Relaxed crystal structures

Ba3ZnO4 (P21/m), relaxed in r2SCAN:
{"group": "P2_1/m", "cell": {"a": 6.41, "b": 7.778, "c": 6.209, "beta": 104.56}, "sites": [["Ba", "2e", 0.3876, 0.25, 0.337], ["Ba", "4f", 0.8174, -0.0034, 0.1928], ["Zn", "2e", 0.7499, 0.25, 0.7744], ["O", "2e", 0.0183, 0.25, 0.0245], ["O", "2e", 0.5236, 0.25, 0.9518], ["O", "4f", 0.7661, 0.0476, 0.5881]]}

PtO2 (Pnnm), relaxed in r2SCAN:
{"group": "Pnnm", "cell": {"a": 4.51, "b": 4.53, "c": 3.147}, "sites": [["Pt", "2a", 0, 0, 0], ["O", "4g", 0.3578, 0.2621, 0]]}

PtO2 (Pnnm), relaxed in r2SCANh:
{"group": "Pnnm", "cell": {"a": 4.512, "b": 4.495, "c": 3.13}, "sites": [["Pt", "2a", 0, 0, 0], ["O", "4g", 0.353, 0.2658, 0]]}
